Relaxed structures: AlAs0.75P0.25/AlAs on GaAs(001)

Each layer is strained to the substrate's lattice, and an alloy is one quasirandom cell.

A superlattice of the two layers (Al48As42P6), relaxed in r2SCAN:
96
Lattice="7.9917 0 0 0 7.9917 0 0 0 33.7622" pbc="T T T"
Al 3.994 -0.001 0.682
Al 4.034 3.997 0.721
Al 7.952 4.007 0.737
Al 0.002 7.981 0.699
As 2.006 4.006 2.113
P 5.985 4.007 2.095
As 2.007 7.981 2.115
As 5.986 7.982 2.095
Al 5.99 2.04 3.446
Al 2.001 2 3.513
Al 5.952 5.953 3.485
Al 2.044 5.991 3.551
As 4.02 2.004 4.894
As 7.967 2.004 4.89
P 4.022 5.987 4.894
As 7.969 5.988 4.888
Al 4.042 4.037 6.272
Al 7.945 3.999 6.306
Al 4.048 7.95 6.263
Al 7.94 7.989 6.297
As 2.006 4.002 7.652
P 5.986 4.003 7.656
As 2.006 7.985 7.652
P 5.986 7.985 7.655
Al 5.987 1.998 8.979
Al 5.993 5.994 8.987
Al 2.004 2.004 9.061
Al 1.998 5.988 9.071
As 4.022 2.006 10.441
As 7.965 2.006 10.442
As 4.022 5.986 10.442
As 7.965 5.986 10.442
Al 4.009 0.001 11.838
Al 7.978 7.986 11.848
Al 4.048 3.996 11.873
Al 7.938 4.003 11.882
As 2.004 4.004 13.24
As 2.004 7.983 13.245
P 5.986 4.005 13.264
As 5.987 7.984 13.27
Al 1.999 2.001 14.642
Al 5.991 2.042 14.619
Al 2.042 5.99 14.679
Al 5.95 5.951 14.656
As 4.002 2.006 16.045
As 7.985 2.007 16.045
P 4.002 5.984 16.042
As 7.986 5.985 16.039
Al 3.995 4.038 17.427
Al 4.005 7.948 17.41
Al 7.983 7.988 17.448
Al 0.001 4 17.465
As 2.008 7.983 18.842
As 2.009 4.004 18.863
As 5.983 4.004 18.862
As 5.983 7.983 18.859
Al 2.009 1.993 20.265
Al 5.984 1.997 20.27
Al 1.999 5.998 20.282
Al 5.992 5.994 20.287
As 0.001 1.996 21.68
As 3.995 1.996 21.699
As 0.001 5.995 21.7
As 3.995 5.995 21.704
Al 0 0.004 23.113
Al 3.996 0.001 23.12
Al 0.001 3.992 23.111
Al 3.995 3.995 23.118
As 1.996 0.001 24.535
As 5.996 0.001 24.535
As 1.996 3.994 24.535
As 5.996 3.994 24.535
Al 1.998 1.998 25.955
Al 5.994 1.997 25.956
Al 1.997 5.994 25.953
Al 5.995 5.995 25.954
As 0.001 1.996 27.374
As 3.995 1.996 27.374
As 0.001 5.996 27.374
As 3.995 5.996 27.375
Al 0.004 0 28.797
Al 3.993 0.001 28.799
Al 0 3.996 28.789
Al 3.996 3.995 28.791
As 1.997 0.002 30.228
As 5.996 0.002 30.212
As 1.997 3.994 30.207
As 5.995 3.994 30.208
Al 1.994 2.009 31.642
Al 5.999 1.999 31.632
Al 1.997 5.983 31.635
Al 5.995 5.993 31.625
As 4.001 2.009 33.048
As 4.001 5.983 33.045
As 7.987 5.983 33.049
As 7.987 2.009 33.069
